Relaxed surfaces of GeGaCu6 (R-3m)

Miller indices refer to the conventional cell with roughly a = 4.1 Å, c = 20.1 Å. A slab's termination, or an adsorbate's site, needn't be the most stable one. Unless it was free, the lattice is the bulk crystal's, which may come from another functional.

A (01-18) slab with H added as an adsorbate (60 Cu, 10 Ga, 10 Ge and 1 H atoms), relaxed in RPBE with the first 48 atoms held:
81
Lattice="8.4322 0 0 0 11.936 0 0 0 22.6625" pbc="T T F"
Ge 0 6.013 5.701
Ge 4.216 6.013 5.701
Ga 0 11.933 5.664
Ga 4.216 11.933 5.664
Cu 2.108 1.403 5.879
Cu 6.324 1.403 5.879
Cu 0 2.965 5.94
Cu 4.216 2.965 5.94
Cu 2.108 4.61 5.91
Cu 6.324 4.61 5.91
Cu 2.108 7.437 5.907
Cu 6.324 7.437 5.907
Cu 2.108 10.507 5.893
Cu 6.324 10.507 5.893
Cu 0 9.004 5.956
Cu 4.216 9.004 5.956
Ge 2.108 2.998 7.874
Ge 6.324 2.998 7.874
Ga 2.108 8.976 7.94
Ga 6.324 8.976 7.94
Cu 2.108 0.002 7.997
Cu 6.324 0.002 7.997
Cu 0 1.474 8.016
Cu 4.216 1.474 8.016
Cu 0 4.564 7.962
Cu 4.216 4.564 7.962
Cu 2.108 6.019 8.044
Cu 6.324 6.019 8.044
Cu 0 7.418 7.951
Cu 4.216 7.418 7.951
Cu 0 10.518 7.988
Cu 4.216 10.518 7.988
Cu 0 8.948 10.044
Cu 4.216 8.948 10.044
Ge 0 0.022 10.081
Ge 4.216 0.022 10.081
Cu 2.108 1.51 10.076
Cu 6.324 1.51 10.076
Cu 0 3.033 10.119
Cu 4.216 3.033 10.119
Cu 2.108 4.491 10.072
Cu 6.324 4.491 10.072
Ga 0 5.99 10.081
Ga 4.216 5.99 10.081
Cu 2.108 7.489 10.091
Cu 6.324 7.489 10.091
Cu 2.108 10.47 10.087
Cu 6.324 10.47 10.087
Cu 6.324 5.945 12.117
Cu 0.02 10.52 12.128
Cu 4.196 10.52 12.128
Cu 6.324 0.038 12.163
Cu 2.108 0.1 12.213
Cu 4.224 1.488 12.199
Cu 8.424 1.488 12.199
Ga 2.108 2.996 12.167
Ga 6.324 3.009 12.24
Cu 0.009 4.538 12.241
Cu 4.207 4.538 12.241
Cu 2.108 5.931 12.155
Cu -0.001 7.411 12.168
Cu 4.217 7.411 12.168
Ge 2.108 8.985 12.335
Ge 6.324 9.002 12.293
Cu 6.324 7.382 14.238
Cu 0.01 9.012 14.192
Cu 4.206 9.012 14.192
Cu 6.324 1.47 14.265
Cu 0.008 2.969 14.278
Cu 4.208 2.969 14.278
Cu 2.108 4.532 14.314
Cu 6.324 4.546 14.271
Cu 2.108 7.355 14.281
Cu 2.108 10.6 14.312
Cu 6.324 10.567 14.289
Cu 2.108 1.477 14.36
Ge 4.224 6.001 14.438
Ge 8.424 6.001 14.438
Ga 4.227 0.028 14.495
Ga 8.421 0.028 14.495
H 2.108 3.008 15.138

A (01-18) slab with H added as an adsorbate (60 Cu, 10 Ga, 10 Ge and 1 H atoms), relaxed in RPBE with the first 48 atoms held:
81
Lattice="8.4322 0 0 0 11.936 0 0 0 22.6625" pbc="T T F"
Ge 0 6.013 5.701
Ge 4.216 6.013 5.701
Ga 0 11.933 5.664
Ga 4.216 11.933 5.664
Cu 2.108 1.403 5.879
Cu 6.324 1.403 5.879
Cu 0 2.965 5.94
Cu 4.216 2.965 5.94
Cu 2.108 4.61 5.91
Cu 6.324 4.61 5.91
Cu 2.108 7.437 5.907
Cu 6.324 7.437 5.907
Cu 2.108 10.507 5.893
Cu 6.324 10.507 5.893
Cu 0 9.004 5.956
Cu 4.216 9.004 5.956
Ge 2.108 2.998 7.874
Ge 6.324 2.998 7.874
Ga 2.108 8.976 7.94
Ga 6.324 8.976 7.94
Cu 2.108 0.002 7.997
Cu 6.324 0.002 7.997
Cu 0 1.474 8.016
Cu 4.216 1.474 8.016
Cu 0 4.564 7.962
Cu 4.216 4.564 7.962
Cu 2.108 6.019 8.044
Cu 6.324 6.019 8.044
Cu 0 7.418 7.951
Cu 4.216 7.418 7.951
Cu 0 10.518 7.988
Cu 4.216 10.518 7.988
Cu 0 8.948 10.044
Cu 4.216 8.948 10.044
Ge 0 0.022 10.081
Ge 4.216 0.022 10.081
Cu 2.108 1.51 10.076
Cu 6.324 1.51 10.076
Cu 0 3.033 10.119
Cu 4.216 3.033 10.119
Cu 2.108 4.491 10.072
Cu 6.324 4.491 10.072
Ga 0 5.99 10.081
Ga 4.216 5.99 10.081
Cu 2.108 7.489 10.091
Cu 6.324 7.489 10.091
Cu 2.108 10.47 10.087
Cu 6.324 10.47 10.087
Cu 5.925 0.114 12.138
Cu 3.759 1.445 12.115
Cu 7.993 4.572 12.125
Cu 5.927 6.055 12.125
Ge 1.754 9.031 12.143
Cu 8.122 1.463 12.19
Ga 5.975 2.934 12.236
Ga 1.762 3.064 12.24
Cu 3.89 4.567 12.244
Cu 1.712 5.916 12.202
Cu 3.756 7.429 12.157
Cu 7.99 10.48 12.152
Cu 1.721 11.835 12.24
Cu 8.12 7.446 12.276
Ge 5.995 8.906 12.3
Cu 3.892 10.469 12.268
Cu 1.927 1.478 14.238
Cu 4.106 2.863 14.188
Cu 8.314 3.087 14.179
Cu 6.116 4.545 14.197
Cu 4.233 8.839 14.247
Cu 6.153 10.613 14.21
Cu 6.282 1.455 14.304
Cu 2.115 4.526 14.347
Cu 6.364 7.309 14.328
Cu 1.917 7.515 14.277
Cu 8.316 9.147 14.33
Ge 8.358 5.793 14.413
Ge 4.102 6.107 14.425
Cu 2.119 10.442 14.398
Ga 4.088 0.142 14.486
Ga 8.344 11.909 14.456
H 1.402 8.998 15.169

A (01-18) slab with H added as an adsorbate (60 Cu, 10 Ga, 10 Ge and 1 H atoms), relaxed in RPBE with the first 48 atoms held:
81
Lattice="8.4322 0 0 0 11.936 0 0 0 22.6625" pbc="T T F"
Ge 0 6.013 5.701
Ge 4.216 6.013 5.701
Ga 0 11.933 5.664
Ga 4.216 11.933 5.664
Cu 2.108 1.403 5.879
Cu 6.324 1.403 5.879
Cu 0 2.965 5.94
Cu 4.216 2.965 5.94
Cu 2.108 4.61 5.91
Cu 6.324 4.61 5.91
Cu 2.108 7.437 5.907
Cu 6.324 7.437 5.907
Cu 2.108 10.507 5.893
Cu 6.324 10.507 5.893
Cu 0 9.004 5.956
Cu 4.216 9.004 5.956
Ge 2.108 2.998 7.874
Ge 6.324 2.998 7.874
Ga 2.108 8.976 7.94
Ga 6.324 8.976 7.94
Cu 2.108 0.002 7.997
Cu 6.324 0.002 7.997
Cu 0 1.474 8.016
Cu 4.216 1.474 8.016
Cu 0 4.564 7.962
Cu 4.216 4.564 7.962
Cu 2.108 6.019 8.044
Cu 6.324 6.019 8.044
Cu 0 7.418 7.951
Cu 4.216 7.418 7.951
Cu 0 10.518 7.988
Cu 4.216 10.518 7.988
Cu 0 8.948 10.044
Cu 4.216 8.948 10.044
Ge 0 0.022 10.081
Ge 4.216 0.022 10.081
Cu 2.108 1.51 10.076
Cu 6.324 1.51 10.076
Cu 0 3.033 10.119
Cu 4.216 3.033 10.119
Cu 2.108 4.491 10.072
Cu 6.324 4.491 10.072
Ga 0 5.99 10.081
Ga 4.216 5.99 10.081
Cu 2.108 7.489 10.091
Cu 6.324 7.489 10.091
Cu 2.108 10.47 10.087
Cu 6.324 10.47 10.087
Cu 4.216 10.507 12.035
Cu 0 1.467 12.089
Cu 4.216 4.584 12.124
Cu 2.102 5.965 12.12
Cu 6.33 5.965 12.12
Cu 0 7.451 12.118
Cu 0 10.47 12.137
Cu 2.089 0.007 12.245
Cu 6.344 0.007 12.245
Ga 2.12 3.001 12.241
Ga 6.312 3.001 12.241
Cu 0 4.57 12.23
Cu 4.216 7.43 12.249
Cu 4.216 1.433 12.263
Ge 2.117 9.015 12.363
Ge 6.315 9.015 12.363
Cu 0 2.96 14.193
Cu 4.216 3.141 14.187
Cu 4.216 9.17 14.201
Cu 2.252 1.497 14.308
Cu 6.18 1.497 14.308
Cu 2.026 4.555 14.275
Cu 6.406 4.555 14.275
Cu 2.232 7.339 14.268
Cu 6.2 7.339 14.268
Cu 0 8.767 14.28
Ge 0 6.087 14.429
Cu 1.875 10.593 14.428
Cu 6.558 10.593 14.428
Ga 0 0.419 14.538
Ge 4.216 5.821 14.46
Ga 4.216 11.769 14.475
H 0 10.241 15.071

A (01-18) slab with S added as an adsorbate (60 Cu, 10 Ga, 10 Ge and 1 S atoms), relaxed in RPBE with the first 48 atoms held:
81
Lattice="8.4322 0 0 0 11.936 0 0 0 22.6625" pbc="T T F"
Ge 0 6.013 5.701
Ge 4.216 6.013 5.701
Ga 0 11.933 5.664
Ga 4.216 11.933 5.664
Cu 2.108 1.403 5.879
Cu 6.324 1.403 5.879
Cu 0 2.965 5.94
Cu 4.216 2.965 5.94
Cu 2.108 4.61 5.91
Cu 6.324 4.61 5.91
Cu 2.108 7.437 5.907
Cu 6.324 7.437 5.907
Cu 2.108 10.507 5.893
Cu 6.324 10.507 5.893
Cu 0 9.004 5.956
Cu 4.216 9.004 5.956
Ge 2.108 2.998 7.874
Ge 6.324 2.998 7.874
Ga 2.108 8.976 7.94
Ga 6.324 8.976 7.94
Cu 2.108 0.002 7.997
Cu 6.324 0.002 7.997
Cu 0 1.474 8.016
Cu 4.216 1.474 8.016
Cu 0 4.564 7.962
Cu 4.216 4.564 7.962
Cu 2.108 6.019 8.044
Cu 6.324 6.019 8.044
Cu 0 7.418 7.951
Cu 4.216 7.418 7.951
Cu 0 10.518 7.988
Cu 4.216 10.518 7.988
Cu 0 8.948 10.044
Cu 4.216 8.948 10.044
Ge 0 0.022 10.081
Ge 4.216 0.022 10.081
Cu 2.108 1.51 10.076
Cu 6.324 1.51 10.076
Cu 0 3.033 10.119
Cu 4.216 3.033 10.119
Cu 2.108 4.491 10.072
Cu 6.324 4.491 10.072
Ga 0 5.99 10.081
Ga 4.216 5.99 10.081
Cu 2.108 7.489 10.091
Cu 6.324 7.489 10.091
Cu 2.108 10.47 10.087
Cu 6.324 10.47 10.087
Cu 1.66 5.991 12.149
Cu 7.997 7.459 12.097
Cu 8.112 10.444 12.144
Cu 3.762 10.549 12.09
Cu 1.668 0.164 12.189
Cu 7.98 1.594 12.202
Ga 1.795 2.953 12.248
Ga 5.877 3.072 12.228
Cu 3.765 4.578 12.204
Cu 5.973 5.883 12.162
Cu 3.886 7.369 12.177
Ge 5.941 9.034 12.213
Cu 5.974 11.902 12.19
Cu 3.89 1.446 12.302
Cu 8.102 4.429 12.337
Ge 1.802 8.908 12.267
Cu 6.179 1.537 14.205
Cu 6.179 7.485 14.202
Cu 8.405 8.873 14.206
Cu 4.12 9.053 14.163
Cu 1.982 10.529 14.192
Cu 6.316 4.46 14.322
Cu 1.928 4.744 14.341
Cu 2.123 7.381 14.288
Cu 6.355 10.396 14.317
Ga 8.299 0.026 14.384
Cu 0.087 2.788 14.43
Cu 4.007 3.087 14.371
Ge 4.195 5.944 14.412
Ge 8.288 6.165 14.373
Cu 2.166 1.166 14.478
Ga 4.25 11.722 14.486
S 2.03 2.991 15.802

A (01-18) slab with S added as an adsorbate (60 Cu, 10 Ga, 10 Ge and 1 S atoms), relaxed in RPBE with the first 48 atoms held:
81
Lattice="8.4322 0 0 0 11.936 0 0 0 22.6625" pbc="T T F"
Ge 0 6.013 5.701
Ge 4.216 6.013 5.701
Ga 0 11.933 5.664
Ga 4.216 11.933 5.664
Cu 2.108 1.403 5.879
Cu 6.324 1.403 5.879
Cu 0 2.965 5.94
Cu 4.216 2.965 5.94
Cu 2.108 4.61 5.91
Cu 6.324 4.61 5.91
Cu 2.108 7.437 5.907
Cu 6.324 7.437 5.907
Cu 2.108 10.507 5.893
Cu 6.324 10.507 5.893
Cu 0 9.004 5.956
Cu 4.216 9.004 5.956
Ge 2.108 2.998 7.874
Ge 6.324 2.998 7.874
Ga 2.108 8.976 7.94
Ga 6.324 8.976 7.94
Cu 2.108 0.002 7.997
Cu 6.324 0.002 7.997
Cu 0 1.474 8.016
Cu 4.216 1.474 8.016
Cu 0 4.564 7.962
Cu 4.216 4.564 7.962
Cu 2.108 6.019 8.044
Cu 6.324 6.019 8.044
Cu 0 7.418 7.951
Cu 4.216 7.418 7.951
Cu 0 10.518 7.988
Cu 4.216 10.518 7.988
Cu 0 8.948 10.044
Cu 4.216 8.948 10.044
Ge 0 0.022 10.081
Ge 4.216 0.022 10.081
Cu 2.108 1.51 10.076
Cu 6.324 1.51 10.076
Cu 0 3.033 10.119
Cu 4.216 3.033 10.119
Cu 2.108 4.491 10.072
Cu 6.324 4.491 10.072
Ga 0 5.99 10.081
Ga 4.216 5.99 10.081
Cu 2.108 7.489 10.091
Cu 6.324 7.489 10.091
Cu 2.108 10.47 10.087
Cu 6.324 10.47 10.087
Cu 2.108 5.934 12.146
Cu 6.324 5.943 12.147
Cu 4.227 7.42 12.128
Cu 8.422 7.42 12.128
Cu 0.041 10.499 12.091
Cu 4.175 10.499 12.091
Cu 2.108 0.123 12.202
Cu 4.249 1.519 12.249
Cu 8.399 1.519 12.249
Ga 6.324 3.031 12.176
Ge 6.324 9.006 12.246
Cu 6.324 11.932 12.201
Ga 2.108 2.987 12.271
Cu 0.013 4.507 12.298
Cu 4.203 4.507 12.298
Ge 2.108 8.956 12.283
Cu 6.324 1.561 14.214
Cu 0.017 8.986 14.177
Cu 4.199 8.986 14.177
Cu 6.324 4.459 14.254
Cu 2.108 7.404 14.257
Cu 6.324 7.474 14.252
Cu 6.324 10.426 14.338
Cu 2.108 10.532 14.253
Cu 0.158 2.945 14.428
Cu 4.058 2.945 14.428
Cu 2.108 4.775 14.404
Ge 4.272 6.08 14.412
Ge 8.377 6.08 14.412
Ga 4.292 11.857 14.44
Ga 8.356 11.857 14.44
Cu 2.108 1.182 14.483
S 2.108 3 15.835

A (01-18) slab with S added as an adsorbate (60 Cu, 10 Ga, 10 Ge and 1 S atoms), relaxed in RPBE with the first 48 atoms held:
81
Lattice="8.4322 0 0 0 11.936 0 0 0 22.6625" pbc="T T F"
Ge 0 6.013 5.701
Ge 4.216 6.013 5.701
Ga 0 11.933 5.664
Ga 4.216 11.933 5.664
Cu 2.108 1.403 5.879
Cu 6.324 1.403 5.879
Cu 0 2.965 5.94
Cu 4.216 2.965 5.94
Cu 2.108 4.61 5.91
Cu 6.324 4.61 5.91
Cu 2.108 7.437 5.907
Cu 6.324 7.437 5.907
Cu 2.108 10.507 5.893
Cu 6.324 10.507 5.893
Cu 0 9.004 5.956
Cu 4.216 9.004 5.956
Ge 2.108 2.998 7.874
Ge 6.324 2.998 7.874
Ga 2.108 8.976 7.94
Ga 6.324 8.976 7.94
Cu 2.108 0.002 7.997
Cu 6.324 0.002 7.997
Cu 0 1.474 8.016
Cu 4.216 1.474 8.016
Cu 0 4.564 7.962
Cu 4.216 4.564 7.962
Cu 2.108 6.019 8.044
Cu 6.324 6.019 8.044
Cu 0 7.418 7.951
Cu 4.216 7.418 7.951
Cu 0 10.518 7.988
Cu 4.216 10.518 7.988
Cu 0 8.948 10.044
Cu 4.216 8.948 10.044
Ge 0 0.022 10.081
Ge 4.216 0.022 10.081
Cu 2.108 1.51 10.076
Cu 6.324 1.51 10.076
Cu 0 3.033 10.119
Cu 4.216 3.033 10.119
Cu 2.108 4.491 10.072
Cu 6.324 4.491 10.072
Ga 0 5.99 10.081
Ga 4.216 5.99 10.081
Cu 2.108 7.489 10.091
Cu 6.324 7.489 10.091
Cu 2.108 10.47 10.087
Cu 6.324 10.47 10.087
Cu 3.758 1.433 12.095
Cu 7.993 4.543 12.109
Cu 5.956 0.116 12.185
Cu 8.108 1.507 12.161
Ga 5.94 2.955 12.189
Ga 1.779 3.07 12.224
Cu 3.877 4.604 12.187
Cu 1.677 5.945 12.161
Cu 5.956 6.05 12.158
Cu 3.763 7.427 12.211
Ge 5.898 8.911 12.234
Ge 1.785 9.032 12.236
Cu 7.981 10.394 12.18
Cu 1.686 11.842 12.215
Cu 8.102 7.534 12.32
Cu 3.889 10.505 12.334
Cu 4.104 2.941 14.148
Cu 1.959 1.501 14.206
Cu 8.374 3.101 14.177
Cu 6.161 4.471 14.218
Cu 6.155 10.471 14.181
Cu 6.33 1.609 14.308
Cu 2.091 4.547 14.305
Cu 6.293 7.487 14.295
Ga 8.285 0.036 14.385
Ge 8.27 5.796 14.378
Ge 4.167 6.005 14.41
Cu 1.897 7.211 14.371
Cu 3.98 8.859 14.443
Cu 0.088 9.228 14.436
Ga 4.231 0.295 14.482
Cu 2.168 10.853 14.534
S 2.007 8.992 15.816

A (01-18) slab (60 Cu, 10 Ga and 10 Ge atoms), relaxed in RPBE with the first 48 atoms held:
80
Lattice="8.4322 0 0 0 11.936 0 0 0 22.6625" pbc="T T F"
Ge 0 6.013 5.701
Ge 4.216 6.013 5.701
Ga 0 11.933 5.664
Ga 4.216 11.933 5.664
Cu 2.108 1.403 5.879
Cu 6.324 1.403 5.879
Cu 0 2.965 5.94
Cu 4.216 2.965 5.94
Cu 2.108 4.61 5.91
Cu 6.324 4.61 5.91
Cu 2.108 7.437 5.907
Cu 6.324 7.437 5.907
Cu 2.108 10.507 5.893
Cu 6.324 10.507 5.893
Cu 0 9.004 5.956
Cu 4.216 9.004 5.956
Ge 2.108 2.998 7.874
Ge 6.324 2.998 7.874
Ga 2.108 8.976 7.94
Ga 6.324 8.976 7.94
Cu 2.108 0.002 7.997
Cu 6.324 0.002 7.997
Cu 0 1.474 8.016
Cu 4.216 1.474 8.016
Cu 0 4.564 7.962
Cu 4.216 4.564 7.962
Cu 2.108 6.019 8.044
Cu 6.324 6.019 8.044
Cu 0 7.418 7.951
Cu 4.216 7.418 7.951
Cu 0 10.518 7.988
Cu 4.216 10.518 7.988
Cu 0 8.948 10.044
Cu 4.216 8.948 10.044
Ge 0 0.022 10.081
Ge 4.216 0.022 10.081
Cu 2.108 1.51 10.076
Cu 6.324 1.51 10.076
Cu 0 3.033 10.119
Cu 4.216 3.033 10.119
Cu 2.108 4.491 10.072
Cu 6.324 4.491 10.072
Ga 0 5.99 10.081
Ga 4.216 5.99 10.081
Cu 2.108 7.489 10.091
Cu 6.324 7.489 10.091
Cu 2.108 10.47 10.087
Cu 6.324 10.47 10.087
Cu 7.976 1.46 12.117
Cu 3.761 4.566 12.134
Cu 5.933 5.867 12.14
Cu 1.71 6.06 12.14
Cu 7.975 7.419 12.124
Cu 3.759 10.526 12.106
Cu 1.712 0.136 12.162
Cu 3.899 1.479 12.243
Ga 1.752 2.936 12.237
Ga 5.975 3.068 12.243
Cu 3.913 7.411 12.246
Cu 8.119 10.503 12.23
Cu 5.929 11.895 12.165
Cu 8.122 4.557 12.259
Ge 1.78 8.91 12.291
Ge 5.976 9.054 12.278
Cu 6.14 1.467 14.223
Cu 8.344 2.856 14.204
Cu 4.131 3.13 14.209
Cu 1.907 4.549 14.213
Cu 6.121 7.384 14.194
Cu 8.356 8.848 14.218
Cu 4.132 9.145 14.211
Cu 1.924 10.577 14.214
Cu 2.132 1.469 14.323
Cu 6.356 4.553 14.334
Cu 2.152 7.363 14.328
Cu 6.358 10.575 14.324
Ge 4.132 5.811 14.435
Ge 8.343 6.136 14.426
Ga 8.355 0.185 14.495
Ga 4.137 11.835 14.494
